Relaxed point defects in NdYSeS2 (Pnma)

Each is one defect in a periodic cell, named by the atoms that it adds and removes. Nearby atoms may have rearranged, and its site needn't be the most stable one. Unless it was free, the lattice is the bulk crystal's, which may come from another functional.

Se in place of one Nd atom (Nd15S32Se17Y16, charge -3), loosely relaxed in r2SCAN:
80
Lattice="7.5431 -8.0208 0 7.5431 8.0208 0 0 0 15.6326" pbc="T T T"
Y 5.632 -0.981 0.649
Y 5.606 2.991 0.615
Y 5.677 -4.996 0.696
Y 13.209 -0.998 0.699
S 8.478 -4.898 0.885
S 8.489 -0.977 0.94
S 8.477 2.967 0.912
S 8.476 6.911 0.901
Se 3.875 -3 1.584
Se 11.399 -3.001 1.573
Se 3.945 1.013 1.579
Se 11.412 1.01 1.61
Nd 8.49 4.995 2.996
Nd 8.643 -3.091 3.095
Nd 8.659 0.989 3.143
S 6.463 -5.013 3.321
S 13.916 -1.092 3.342
S 6.457 -0.994 3.343
S 6.443 3.052 3.311
S 10.19 -0.994 4.409
S 10.193 2.981 4.389
S 10.233 -4.835 4.46
Se 2.213 0.358 4.504
Nd 5.016 -3.09 4.616
Nd 12.498 0.994 4.572
Nd 4.921 1.091 4.593
Nd 4.811 5.044 4.648
S 2.608 -1.827 4.725
Se 7.661 1.042 6.135
Se 7.638 -2.984 6.174
Se 7.486 5.029 6.231
Se 7.37 -6.91 6.417
S 12.185 -0.975 6.829
S 4.738 -0.925 6.815
S 4.701 2.993 6.843
S 12.189 3.072 6.825
Y 9.387 -5.035 7.075
Y 9.396 -0.969 7.104
Y 1.734 -0.895 7.12
Y 9.386 3.094 7.069
Y 5.644 -2.95 8.46
Y 5.665 1.023 8.474
Y 13.148 1.052 8.54
Y 5.644 5.031 8.481
S 10.336 -3.005 8.797
S 2.785 -2.933 8.796
S 2.789 1.037 8.835
S 10.326 1.057 8.812
Se 7.4 -4.956 9.536
Se 7.451 -0.974 9.469
Se 7.436 3.035 9.481
Se 7.4 7.044 9.533
Nd 10.2 -4.999 10.984
Nd 2.667 -0.967 10.986
Nd 10.231 -0.979 10.967
Nd 10.216 3.042 10.96
S 4.871 1.02 11.149
S 4.856 -2.985 11.151
S 12.388 1.027 11.217
S 4.853 5.029 11.169
S 8.648 -2.967 12.232
S 8.654 1.02 12.221
S 8.642 5.029 12.231
S 1.1 1.024 12.304
Nd 6.44 -0.986 12.424
Nd 6.443 3.022 12.421
Nd 6.457 -4.989 12.456
Nd 13.993 -0.984 12.464
Se 3.661 -0.96 13.932
Se 11.23 -0.99 13.924
Se 3.661 2.989 13.925
Se 11.231 3.014 13.92
S 6.613 1.002 14.547
S 6.572 -2.966 14.562
S 14.131 1.009 14.637
S 6.576 4.995 14.566
Y 9.44 -2.996 14.907
Y 9.464 1.002 14.9
Y 9.455 5.022 14.896
Y 1.877 1.013 15.099

Se in place of one Nd atom (Nd15S32Se17Y16, charge -2, atomic moments summing to 0.7 μB), relaxed in r2SCAN:
80
Lattice="7.5431 -8.0208 0 7.5431 8.0208 0 0 0 15.6326" pbc="T T T"
Y 5.586 2.987 0.625
Y 5.673 -4.999 0.701
Y 5.612 -0.992 0.653
Y 13.203 -1.004 0.698
S 8.469 -4.904 0.916
S 8.474 -0.977 0.949
S 8.462 2.961 0.919
S 8.465 6.899 0.904
Se 3.852 -3.01 1.593
Se 11.394 -3.001 1.587
Se 3.914 0.996 1.639
Se 11.405 1.011 1.616
Nd 8.485 4.978 3.001
Nd 8.582 -3.04 3.092
Nd 8.646 0.996 3.142
S 6.413 -4.95 3.348
S 13.935 -1.065 3.346
S 6.427 3.029 3.33
S 6.43 -0.986 3.353
S 10.189 -0.973 4.415
Se 2.066 0.72 4.442
S 10.175 3.022 4.402
S 10.208 -4.72 4.489
S 2.548 -1.485 4.528
Nd 12.468 1.009 4.531
Nd 4.897 -3.051 4.615
Nd 4.908 1.077 4.601
Nd 4.838 5.069 4.633
Se 7.646 1.019 6.138
Se 7.61 -2.99 6.179
Se 7.573 5.026 6.206
Se 7.493 -6.967 6.299
S 12.229 -0.975 6.818
S 4.699 -0.95 6.801
S 4.722 2.99 6.836
S 12.233 3.007 6.807
Y 9.422 -5.002 7.116
Y 9.401 -0.989 7.099
Y 9.394 3.039 7.089
Y 1.832 -0.959 7.166
Y 5.672 -2.985 8.456
Y 5.675 1.011 8.483
Y 13.159 1.014 8.541
Y 5.678 5.016 8.472
S 2.818 -2.98 8.797
S 10.36 -3.003 8.8
S 2.808 1.023 8.836
S 10.344 1.022 8.817
Se 7.425 -5 9.494
Se 7.449 -0.995 9.463
Se 7.455 3.016 9.475
Se 7.431 7.033 9.504
Nd 10.217 -5.017 11
Nd 2.68 -0.982 11.01
Nd 10.231 -0.999 10.978
Nd 10.23 3.016 10.977
S 4.872 -3.002 11.153
S 4.878 1.007 11.158
S 12.41 1.004 11.198
S 4.87 5.015 11.164
S 8.649 -2.997 12.232
S 8.652 1.004 12.23
S 8.647 5.013 12.228
S 1.104 1.011 12.307
Nd 6.446 -1.002 12.438
Nd 6.449 3.009 12.435
Nd 6.461 -5.005 12.461
Nd 14.005 -1.003 12.468
Se 3.657 -0.967 13.944
Se 11.23 -1.002 13.926
Se 3.658 2.975 13.942
Se 11.232 3.001 13.926
S 6.571 -2.976 14.57
S 6.597 0.994 14.564
S 14.127 1.005 14.638
S 6.571 4.98 14.569
Y 9.438 -3.01 14.921
Y 9.458 0.993 14.906
Y 9.448 5.013 14.9
Y 1.856 1.005 15.111

Se in place of one Y atom (Nd16S32Se17Y15, charge +1), loosely relaxed in r2SCAN:
80
Lattice="7.5431 -8.0208 0 7.5431 8.0208 0 0 0 15.6326" pbc="T T T"
Y 5.597 -5.033 0.663
Y 5.697 -1.03 0.699
Y 13.139 -0.989 0.66
Y 5.691 3.027 0.698
S 8.418 -4.966 1.015
S 8.481 -1.003 1.034
S 8.478 3.005 1.033
S 8.43 6.979 1.002
Se 3.758 0.994 1.387
Se 3.849 -2.984 1.654
Se 11.392 -3.039 1.653
Se 11.365 0.998 1.674
Nd 1.014 1.002 3.077
Nd 8.597 -3.039 3.196
Nd 8.604 1.001 3.211
Nd 8.599 5.036 3.196
S 6.387 -5.016 3.37
S 6.371 -0.951 3.376
S 13.939 -1.011 3.364
S 6.37 2.947 3.374
S 10.203 -5.072 4.418
S 2.658 -0.952 4.42
S 10.18 -1.017 4.461
S 10.182 3.013 4.462
Nd 4.822 -3.011 4.633
Nd 12.374 0.998 4.643
Nd 4.822 5.007 4.63
Nd 4.838 0.995 4.771
Se 7.608 -7.023 6.141
Se 7.615 -3.008 6.16
Se 7.62 0.998 6.184
Se 7.615 5.002 6.153
S 4.699 -1.017 6.847
S 12.251 -1.014 6.818
S 4.705 3.012 6.843
S 12.249 3.009 6.821
Y 9.377 -5.024 7.112
Y 1.828 -1.005 7.114
Y 9.407 -1.008 7.15
Y 9.404 3.006 7.147
Y 5.688 -3.021 8.503
Y 5.703 0.996 8.514
Y 13.225 0.996 8.483
Y 5.69 5.02 8.503
S 2.833 -3.011 8.817
S 10.377 -3.015 8.815
S 2.826 0.999 8.796
S 10.379 1 8.828
Se 7.458 -5.031 9.5
Se 7.474 -1.017 9.488
Se 7.471 3.011 9.484
Se 7.458 7.025 9.503
Nd 10.225 -5.023 10.922
Nd 2.688 -1.007 10.921
Nd 10.268 -1.024 10.999
Nd 10.26 3.017 11.002
S 4.885 -2.973 11.226
S 4.893 0.998 11.189
S 12.439 1.001 11.187
S 4.885 4.966 11.222
S 8.672 -3.05 12.292
S 1.217 0.996 12.341
S 8.703 0.994 12.268
S 8.668 5.05 12.291
Nd 6.546 -0.99 12.403
Nd 6.547 2.989 12.403
Nd 6.474 -5.042 12.503
Nd 14.011 -0.98 12.5
Se 11.17 -1.085 13.984
Se 3.698 -0.968 13.971
Se 3.695 2.951 13.973
Se 11.172 3.086 13.979
S 6.523 -2.96 14.603
S 6.614 0.997 14.624
S 13.995 1.001 14.605
S 6.521 4.958 14.603
Se 2.498 0.985 14.762
Y 9.338 -3.029 15.026
Y 9.478 1.002 14.969
Y 9.335 5.022 15.023

Se in place of one Y atom (Nd16S32Se17Y15, charge -1), loosely relaxed in r2SCAN:
80
Lattice="7.5431 -8.0208 0 7.5431 8.0208 0 0 0 15.6326" pbc="T T T"
Y 5.65 -4.949 0.722
Y 5.627 -0.955 0.734
Y 13.129 -1.01 0.706
Y 5.568 2.979 0.656
S 8.49 -0.991 1.007
S 8.469 3.016 0.989
S 8.42 -4.903 1.057
S 8.427 7.036 1.051
Se 3.843 -2.977 1.669
Se 11.398 -3.012 1.677
Se 3.886 1.005 1.747
Se 11.408 1.033 1.674
Nd 1.104 1.06 3.088
Nd 8.601 -3.005 3.172
Nd 8.615 1.007 3.168
Nd 8.62 5.01 3.188
S 6.4 -5.003 3.418
S 6.444 -1.023 3.397
S 13.976 -1.002 3.38
S 6.438 3.04 3.367
S 10.193 -4.993 4.478
S 2.639 -0.986 4.46
S 10.203 -0.985 4.462
S 10.195 3.006 4.465
Nd 4.827 -2.997 4.649
Nd 4.852 1.011 4.611
Nd 12.403 1.003 4.648
Nd 4.841 5.016 4.638
Se 7.644 -7.008 6.155
Se 7.63 -3.009 6.183
Se 7.638 0.997 6.161
Se 7.636 5.016 6.159
S 4.711 -1.006 6.825
S 12.266 -1.003 6.827
S 4.717 3.007 6.821
S 12.254 3.004 6.83
Y 1.857 -0.993 7.136
Y 9.411 -5.01 7.16
Y 9.413 -1.006 7.15
Y 9.397 3.003 7.15
Y 5.71 -3.012 8.488
Y 5.698 1.001 8.485
Y 13.25 1.003 8.495
Y 5.705 5.008 8.486
S 2.848 -3.017 8.816
S 10.393 -3.005 8.835
S 2.845 1.009 8.833
S 10.389 0.998 8.827
Se 7.477 -5.021 9.51
Se 7.478 -1.001 9.48
Se 7.466 2.996 9.48
Se 7.476 7.012 9.465
Nd 2.718 -1.035 10.951
Nd 10.271 -0.998 11.015
Nd 10.253 2.992 11.003
Nd 10.319 -4.975 11.054
S 4.906 -2.993 11.178
S 4.907 0.976 11.172
S 12.454 1.001 11.189
S 4.929 5.062 11.163
S 1.092 1.02 12.177
S 8.655 4.978 12.236
S 8.67 -3.009 12.275
S 8.671 1.006 12.271
Nd 6.459 -4.988 12.475
Nd 6.518 -0.982 12.451
Nd 14.072 -1.009 12.514
Nd 6.431 3.022 12.487
Se 3.732 2.985 13.924
Se 3.651 -1.008 13.954
Se 11.223 -1.015 13.987
Se 11.22 3.026 13.987
Se 1.38 0.169 14.437
S 6.554 -2.951 14.618
S 6.605 0.985 14.626
S 14.049 1.029 14.617
S 6.591 5.021 14.649
Y 9.382 5.072 14.924
Y 9.486 -3.116 14.955
Y 9.46 0.997 14.966

Se in place of one Y atom (Nd16S32Se17Y15, charge +2, atomic moments summing to 0.7 μB), loosely relaxed in r2SCAN:
80
Lattice="7.5431 -8.0208 0 7.5431 8.0208 0 0 0 15.6326" pbc="T T T"
Y 5.572 -4.97 0.715
Y 13.114 -1.053 0.714
Y 5.71 -1.026 0.697
Y 5.71 3.024 0.697
S 8.397 7.029 0.949
S 8.392 -5.027 0.956
S 8.493 -1.012 1.032
S 8.493 3.009 1.033
Se 3.777 0.996 1.411
Se 11.364 -3.077 1.658
Se 3.822 -2.947 1.66
Se 11.382 0.999 1.668
Nd 1.016 1 3.098
Nd 8.589 -3.041 3.202
Nd 8.61 0.998 3.224
Nd 8.587 5.035 3.205
S 6.394 -5.009 3.378
S 13.94 -1.014 3.375
S 6.376 -0.947 3.375
S 6.377 2.944 3.372
S 10.199 -5.068 4.415
S 2.655 -0.956 4.415
S 10.182 -1.029 4.455
S 10.183 3.023 4.458
Nd 4.826 -3.003 4.645
Nd 4.827 4.999 4.643
Nd 12.368 0.999 4.653
Nd 4.839 0.998 4.775
Se 7.608 -7.025 6.14
Se 7.62 -3.009 6.157
Se 7.616 0.998 6.178
Se 7.622 5.003 6.154
S 4.708 -5.008 6.824
S 4.698 -1.011 6.843
S 12.249 -1.017 6.816
S 4.702 3.009 6.844
Y 9.377 -5.025 7.114
Y 1.834 -1.003 7.115
Y 9.404 -1.005 7.143
Y 9.402 3.001 7.143
Y 5.688 -3.009 8.495
Y 5.702 0.993 8.518
Y 13.23 0.992 8.475
Y 5.691 5.016 8.496
S 2.831 -3.01 8.817
S 10.377 -3.017 8.814
S 2.818 0.999 8.806
S 10.387 0.999 8.828
Se 7.454 -5.025 9.499
Se 7.482 -1.015 9.489
Se 7.472 3.011 9.481
Se 7.464 7.018 9.508
Nd 10.21 -5.025 10.925
Nd 2.682 -1.001 10.925
Nd 10.275 -1.016 10.973
Nd 10.259 3.007 10.976
S 4.879 -2.962 11.217
S 4.882 1.005 11.194
S 12.454 1.006 11.185
S 4.881 4.945 11.216
S 8.696 -3.02 12.302
S 8.713 0.99 12.268
S 8.699 5.027 12.304
Nd 6.483 -4.989 12.444
Nd 6.549 -0.979 12.395
Nd 14.011 -1.032 12.441
S 1.167 0.995 12.41
Nd 6.562 2.978 12.396
Se 11.202 -1.051 13.979
Se 3.711 -0.966 13.971
Se 3.714 2.955 13.969
Se 11.214 3.044 13.972
S 6.528 -2.965 14.601
S 6.619 0.998 14.626
S 13.827 1.001 14.578
S 6.527 4.966 14.601
Se 2.558 0.996 14.803
Y 9.348 -3.036 15.03
Y 9.463 1 14.979
Y 9.347 5.03 15.033

Nd in place of one S atom (Nd17S31Se16Y16, charge +1), loosely relaxed in r2SCAN:
80
Lattice="7.5431 -8.0208 0 7.5431 8.0208 0 0 0 15.6326" pbc="T T T"
Y 5.646 -5.016 0.714
Y 5.635 -0.979 0.702
Y 13.188 -0.994 0.713
Y 5.635 2.986 0.701
S 8.481 -5.015 1.006
S 8.491 -0.99 1.017
S 8.491 2.998 1.02
S 8.481 7.018 1.008
Se 3.863 -3.01 1.657
Se 11.404 -3.003 1.655
Se 3.823 1.003 1.651
Se 11.41 1.004 1.652
Nd 8.584 -2.998 3.172
Nd 1.043 1.002 3.183
Nd 8.582 1 3.186
Nd 8.584 5 3.173
S 6.413 -5.018 3.38
S 6.403 -0.993 3.374
S 13.953 -1 3.379
S 6.401 2.998 3.373
S 10.157 -5 4.433
S 2.613 -1.012 4.434
S 10.15 -0.997 4.443
S 10.151 3.008 4.443
Nd 4.798 -3.003 4.591
Nd 4.795 1.006 4.612
Nd 12.325 1.005 4.577
Nd 4.799 5.013 4.595
Se 7.592 -2.991 6.136
Se 7.591 4.994 6.138
Se 7.596 -7.018 6.191
Se 7.618 1.002 6.169
S 12.194 -1.036 6.766
S 4.657 -0.943 6.784
S 4.658 2.947 6.787
S 12.196 3.037 6.767
Y 9.393 -4.981 7.095
Y 1.848 -1.038 7.096
Y 9.365 -1.012 7.146
Y 9.366 3.014 7.148
Y 13.035 1 8.318
Y 5.553 -2.894 8.417
Y 5.557 4.902 8.418
Y 5.747 1.003 8.505
S 10.353 -3.025 8.858
S 2.8 0.998 8.861
S 10.354 1.001 8.872
S 10.35 5.027 8.858
Se 7.354 -4.75 9.34
Se 7.354 6.757 9.351
Se 7.45 -1.009 9.472
Se 7.449 3.012 9.473
Nd 8.151 -7.014 10.44
Nd 10.306 -1.007 11.03
Nd 10.304 3.007 11.033
S 12.727 1.002 11.14
Nd 10.483 -4.87 11.172
S 4.956 -3.01 11.205
Nd 2.936 -1.15 11.174
S 4.942 1.001 11.207
S 4.956 5.011 11.205
S 8.688 -2.994 12.287
S 8.741 1.001 12.274
S 8.687 4.998 12.287
Nd 6.575 -0.958 12.457
Nd 6.575 2.963 12.458
Nd 6.457 -4.859 12.641
Nd 13.992 -1.154 12.636
Se 3.697 -0.989 14.019
Se 11.259 -0.997 13.987
Se 3.705 2.992 14.017
Se 11.259 3.004 13.988
S 6.678 -7.018 14.59
S 6.635 1.003 14.64
S 6.621 -2.96 14.695
S 6.619 4.966 14.693
Y 9.477 -3.004 14.986
Y 1.913 1.003 14.962
Y 9.468 1.002 14.986
Y 9.477 5.005 14.986

Nd in place of one S atom (Nd17S31Se16Y16, charge +3), loosely relaxed in r2SCAN:
80
Lattice="7.5431 -8.0208 0 7.5431 8.0208 0 0 0 15.6326" pbc="T T T"
Y 5.653 -5.029 0.658
Y 5.624 -1.006 0.683
Y 13.196 -0.996 0.66
Y 5.62 3 0.683
S 8.504 -5.008 0.984
S 0.959 -1.016 0.98
S 8.462 -0.977 1.008
S 8.46 2.969 1.005
Se 3.872 -3.053 1.65
Se 11.408 0.998 1.649
Se 11.413 -2.973 1.655
Se 3.833 0.996 1.661
Nd 8.589 -2.966 3.117
Nd 1.126 0.999 3.112
Nd 8.587 4.958 3.108
Nd 8.579 0.996 3.159
S 6.471 -5.054 3.385
S 6.366 -0.964 3.378
S 14.019 -0.967 3.39
S 6.366 2.957 3.376
S 10.208 -4.93 4.399
S 2.661 -1.107 4.39
Nd 4.828 -3.06 4.52
S 10.198 -1 4.455
S 10.191 3.001 4.456
Nd 4.837 5.062 4.522
Nd 12.344 1.003 4.558
Nd 4.76 1.002 4.728
Se 7.466 -2.743 6.101
Se 7.647 0.999 6.129
Se 7.465 4.728 6.095
Se 7.966 -7.004 6.38
S 4.807 -5.034 6.782
S 12.358 -0.979 6.784
Y 9.26 -4.593 6.909
Y 1.684 -1.409 6.89
S 4.406 -0.746 7.149
Y 9.479 -0.923 7.151
S 4.42 2.769 7.161
Y 9.476 2.93 7.156
Y 5.622 -2.948 8.458
Y 6.07 1.003 8.47
Y 13.253 1.006 8.457
Y 5.627 4.959 8.466
S 10.39 -2.895 8.834
S 10.429 1.005 8.827
S 10.385 4.921 8.826
Nd 2.12 0.984 9.052
Se 7.639 -4.976 9.426
Se 7.618 6.976 9.424
Se 7.526 -1.08 9.51
Se 7.526 3.082 9.516
S 4.54 0.98 10.756
Nd 10.315 -0.925 11.036
Nd 10.311 2.926 11.035
S 12.551 1.002 11.145
S 4.995 -3.111 11.153
S 4.992 5.092 11.162
Nd 10.318 -4.681 11.274
Nd 2.782 -1.347 11.291
S 1.229 0.994 12.044
S 8.628 0.999 12.24
S 8.622 -2.865 12.327
S 8.617 4.863 12.326
Nd 6.472 -0.997 12.436
Nd 6.473 3.001 12.447
Nd 6.553 -5.019 12.489
Nd 14.091 -1.001 12.484
Se 3.717 -1.038 14.004
Se 11.266 -0.981 13.965
Se 3.714 3.03 14
Se 11.266 2.978 13.964
S 6.689 -7.022 14.582
S 6.605 -3.006 14.632
S 6.563 0.995 14.589
S 6.604 5.001 14.636
Y 1.944 0.996 14.934
Y 9.455 0.999 14.924
Y 9.46 -2.96 14.989
Y 9.457 4.952 14.988

Nd in place of one S atom (Nd17S31Se16Y16, charge +5), loosely relaxed in r2SCAN:
80
Lattice="7.5431 -8.0208 0 7.5431 8.0208 0 0 0 15.6326" pbc="T T T"
Y 5.685 -0.968 0.724
Y 5.685 2.972 0.724
S 8.302 -5.17 0.799
Y 5.482 -4.844 0.825
Y 13.027 -1.173 0.824
S 8.3 7.178 0.798
S 8.52 -0.999 1.047
S 8.521 3.004 1.047
Se 11.459 1.001 1.644
Se 11.324 -3.129 1.725
Se 3.781 -2.887 1.725
Se 3.865 1.002 1.715
Nd 0.995 1.002 3.068
Nd 8.552 -3.001 3.22
Nd 8.549 1.001 3.218
Nd 8.552 5.003 3.222
S 6.393 -5.013 3.431
S 6.396 -1.007 3.396
S 13.936 -1.003 3.431
S 6.395 3.014 3.396
S 10.08 -5.064 4.456
S 2.537 -0.953 4.456
S 10.122 -1.01 4.452
S 10.122 3.013 4.453
Nd 4.764 -2.968 4.632
Nd 12.288 1.002 4.573
Nd 4.763 4.974 4.631
Nd 4.78 1.003 4.656
Se 7.542 -3.022 6.174
Se 7.545 1.001 6.164
Se 7.544 5.026 6.174
Se 7.537 -7.017 6.669
S 12.134 -1.054 6.784
S 4.63 -0.954 6.822
S 4.63 2.959 6.821
S 12.133 3.057 6.785
Y 9.405 -4.908 7.137
Y 1.862 -1.107 7.138
Y 9.266 -1.01 7.144
Y 9.267 3.015 7.144
Y 12.623 1.001 8.258
Y 5.591 -2.894 8.446
Y 5.591 4.896 8.445
Y 5.716 1.003 8.539
S 10.385 -2.965 8.879
S 10.111 1.002 8.89
S 10.384 4.971 8.88
S 2.824 1.002 8.969
Se 7.424 -0.958 9.523
Se 7.426 2.965 9.524
Se 7.56 -4.403 9.647
Se 7.558 6.41 9.643
Nd 7.839 -7.017 9.836
Nd 10.274 -0.99 11.028
Nd 10.276 2.994 11.028
S 12.653 1.002 11.057
Nd 10.383 -4.871 11.177
S 4.919 -2.982 11.203
Nd 2.84 -1.145 11.177
S 4.918 4.988 11.203
S 4.877 1.002 11.262
S 8.753 1.003 12.338
S 8.736 -2.91 12.401
S 8.735 4.914 12.4
Nd 6.542 -0.932 12.504
S 0.953 1.003 12.54
Nd 6.54 2.938 12.503
Nd 6.454 -4.778 12.559
Nd 6.456 6.782 12.558
Se 3.772 -1.071 14.007
Se 11.402 -0.927 14.038
Se 11.399 2.932 14.039
Se 3.77 3.076 14.007
S 6.616 -2.95 14.703
S 6.648 1.002 14.675
S 6.616 4.952 14.702
Y 9.469 -3.006 15.043
Y 9.499 1.002 15.026
Y 9.467 5.013 15.042
Y 2.265 1.003 15.064

Nd in place of one S atom (Nd17S31Se16Y16, charge +2, atomic moments summing to 0.4 μB), loosely relaxed in r2SCAN:
80
Lattice="7.5431 -8.0208 0 7.5431 8.0208 0 0 0 15.6326" pbc="T T T"
Y 5.652 -5.009 0.712
Y 5.642 -0.984 0.707
Y 13.196 -1.003 0.71
Y 5.642 2.99 0.706
S 8.479 -5.007 1.026
S 8.495 -0.991 1.016
S 8.496 2.999 1.017
S 8.482 7.01 1.029
Se 3.867 -3.011 1.65
Se 11.409 -3.001 1.649
Se 11.431 1.002 1.623
Se 3.833 1.003 1.675
Nd 8.584 -2.996 3.183
Nd 1.028 1.001 3.223
Nd 8.58 1.001 3.185
Nd 8.583 4.998 3.183
S 6.405 -5.015 3.38
S 6.404 -0.992 3.373
S 13.945 -1.002 3.378
S 6.403 2.997 3.373
S 10.158 -5.001 4.445
S 2.614 -1.013 4.446
S 10.154 -0.995 4.437
S 10.155 3.004 4.438
Nd 4.799 -3.002 4.591
Nd 4.804 1.005 4.63
Nd 12.325 1.005 4.576
Nd 4.801 5.01 4.594
Se 7.591 -2.995 6.141
Se 7.591 4.999 6.142
Se 7.591 -7.017 6.191
Se 7.614 1.002 6.168
S 12.198 -1.031 6.765
S 4.655 -0.937 6.8
S 4.654 2.941 6.803
S 12.199 3.034 6.766
Y 9.387 -4.987 7.102
Y 1.843 -1.031 7.102
Y 9.363 -1.008 7.136
Y 9.364 3.01 7.138
Y 13.038 1.001 8.321
Y 5.573 -2.905 8.398
Y 5.576 4.912 8.398
Y 5.752 1.003 8.511
S 10.357 -3.017 8.844
S 10.355 5.02 8.843
S 2.766 1 8.891
S 10.354 1.001 8.865
Se 7.358 -4.778 9.358
Se 7.359 6.784 9.364
Se 7.455 -1.013 9.479
Se 7.455 3.016 9.479
Nd 8.143 -7.015 10.539
Nd 10.289 -0.997 11.01
Nd 10.289 2.999 11.012
Nd 10.478 -4.84 11.136
Nd 2.93 -1.178 11.137
S 12.717 1.002 11.143
S 4.953 -2.991 11.177
S 4.924 1.002 11.204
S 4.954 4.996 11.176
S 8.686 -2.991 12.285
S 8.739 1.002 12.275
S 8.686 4.992 12.285
Nd 6.571 -0.944 12.454
Nd 6.569 2.949 12.455
Nd 6.414 -4.824 12.628
Nd 13.956 -1.191 12.625
Se 3.671 -0.974 13.994
Se 11.267 -1 13.975
Se 3.677 2.979 13.994
Se 11.266 3.007 13.977
S 6.775 -7.019 14.5
S 6.629 1.002 14.641
S 6.613 -2.949 14.688
S 6.612 4.953 14.686
Y 9.473 -3.005 14.988
Y 9.47 1.002 14.987
Y 9.473 5.008 14.986
Y 1.985 1.002 15.092

Nd in place of one S atom (Nd17S31Se16Y16, charge +4, atomic moments summing to 0.7 μB), loosely relaxed in r2SCAN:
80
Lattice="7.5431 -8.0208 0 7.5431 8.0208 0 0 0 15.6326" pbc="T T T"
Y 5.645 -5.028 0.666
Y 5.621 -1.007 0.69
Y 13.188 -0.997 0.665
Y 5.618 3.003 0.688
S 8.501 -5.005 0.981
S 8.461 -0.973 1.002
S 8.459 2.968 1.002
S 8.5 7.002 0.979
Se 11.406 0.997 1.649
Se 3.866 -3.049 1.651
Se 11.408 -2.974 1.651
Se 3.834 0.998 1.658
Nd 8.589 -2.959 3.113
Nd 1.137 0.999 3.112
Nd 8.59 4.956 3.111
Nd 8.591 0.999 3.16
S 6.479 -5.059 3.387
S 6.371 -0.954 3.377
S 14.022 -0.96 3.388
S 6.37 2.958 3.376
S 10.208 -4.916 4.391
S 2.664 -1.108 4.39
Nd 4.841 -3.062 4.517
S 10.197 -1.006 4.457
S 10.196 3.007 4.459
Nd 4.841 5.064 4.517
Nd 12.343 1.002 4.557
Nd 4.76 1.002 4.728
Se 7.458 -2.719 6.1
Se 7.639 0.998 6.125
Se 7.457 4.723 6.098
Se 7.967 -7.017 6.369
S 4.81 -5.035 6.784
S 12.356 -0.981 6.781
Y 9.235 -4.58 6.881
Y 1.688 -1.432 6.879
Y 9.475 -0.918 7.15
S 4.401 -0.747 7.157
S 4.399 2.751 7.161
Y 9.472 2.921 7.154
Y 13.253 1.001 8.446
Y 5.62 -2.946 8.457
Y 6.08 1.001 8.469
Y 5.622 4.949 8.458
S 10.385 -2.905 8.826
S 10.427 1 8.828
S 10.383 4.916 8.828
Nd 2.125 0.991 9
Se 7.642 -4.981 9.42
Se 7.632 6.978 9.424
Se 7.522 -1.087 9.524
Se 7.522 3.088 9.526
S 4.556 0.995 10.771
Nd 10.302 -0.931 11.015
Nd 10.302 2.927 11.014
S 12.547 1 11.135
S 4.989 -3.097 11.158
S 4.987 5.09 11.16
Nd 10.315 -4.702 11.276
Nd 2.778 -1.324 11.292
S 1.218 0.994 12.067
S 8.638 0.997 12.248
S 8.64 -2.874 12.335
S 8.638 4.869 12.335
Nd 6.53 -5.032 12.501
Nd 6.473 -1.002 12.456
Nd 14.069 -0.992 12.501
Nd 6.47 2.999 12.458
Se 3.722 -1.035 13.998
Se 11.272 -0.978 13.959
Se 3.719 3.029 13.991
Se 11.271 2.976 13.959
S 6.694 -7.022 14.59
S 6.609 -3.005 14.632
S 6.561 0.997 14.584
S 6.608 4.999 14.632
Y 9.47 0.999 14.934
Y 9.469 -2.958 15.001
Y 1.954 0.998 14.96
Y 9.467 4.953 15.002

Nd in place of one Se atom (Nd17S32Se15Y16, charge +3), loosely relaxed in r2SCAN:
80
Lattice="7.5431 -8.0208 0 7.5431 8.0208 0 0 0 15.6326" pbc="T T T"
Y 5.582 -4.989 0.678
Y 5.626 -0.992 0.677
Y 13.11 -0.984 0.656
Y 5.629 3.036 0.667
S 8.46 -4.935 0.901
S 8.446 -0.988 1.011
S 8.45 3.046 1.018
S 8.451 7.007 0.951
Se 3.856 1.022 1.621
Se 11.334 1.023 1.6
Se 3.845 -2.978 1.745
Se 11.384 -2.997 1.689
Nd 1.141 1.076 2.814
Nd 8.558 -3.013 3.15
Nd 8.556 1.018 3.178
Nd 8.576 5.054 3.169
S 6.367 -1.007 3.382
S 13.951 -0.889 3.448
S 6.383 3.024 3.374
S 6.484 -5.185 3.456
S 10.088 -5.09 4.505
S 10.068 -1.078 4.473
Nd 12.014 0.986 4.492
S 10.13 3.129 4.503
Nd 4.919 -3.131 4.616
S 2.351 -0.698 4.645
Nd 4.782 1.021 4.614
Nd 4.763 5.016 4.574
Nd 14.822 0.012 5.997
Se 7.63 1.033 6.142
Se 7.681 -3.12 6.171
Se 7.678 5.1 6.173
S 4.907 -1.1 6.748
S 12.28 -0.885 6.786
S 12.41 2.803 6.792
S 4.788 3.067 6.779
Y 9.629 -4.852 7.245
Y 9.309 -0.992 7.161
Y 9.417 2.951 7.181
Y 2.323 -1.26 7.324
Y 5.798 -3.074 8.49
Y 5.747 1.003 8.464
Y 5.717 5.039 8.483
S 2.882 0.983 8.713
S 10.436 -2.928 8.835
Y 12.976 1.042 8.776
S 10.274 0.978 8.909
S 10.524 4.823 8.887
Se 7.51 7.169 9.149
Se 7.525 -5.133 9.366
Se 7.462 -1.019 9.491
Se 7.461 3.043 9.469
Nd 10.267 -5.013 11.016
Nd 2.762 -1.008 11.051
Nd 10.224 -1.005 11.064
S 4.893 1.015 11.14
Nd 10.225 2.993 11.105
S 4.946 -3.024 11.197
S 4.933 5.073 11.161
S 12.387 1.013 11.339
S 8.649 -3.024 12.249
S 1.107 0.985 12.206
S 8.639 5.065 12.232
S 8.628 1.003 12.292
Nd 6.489 -4.984 12.507
Nd 6.465 -0.989 12.477
Nd 14.012 -0.995 12.523
Nd 6.456 3.023 12.457
Se 3.677 3.044 13.939
Se 3.676 -1.009 13.962
Se 11.218 -0.974 13.992
Se 11.212 3.033 14.007
S 6.609 -6.999 14.649
S 6.58 -2.983 14.63
S 6.569 1.026 14.635
S 6.583 5.032 14.624
Y 9.44 -2.957 14.93
Y 1.93 1.022 14.855
Y 9.428 5.013 14.943
Y 9.404 1.029 14.975
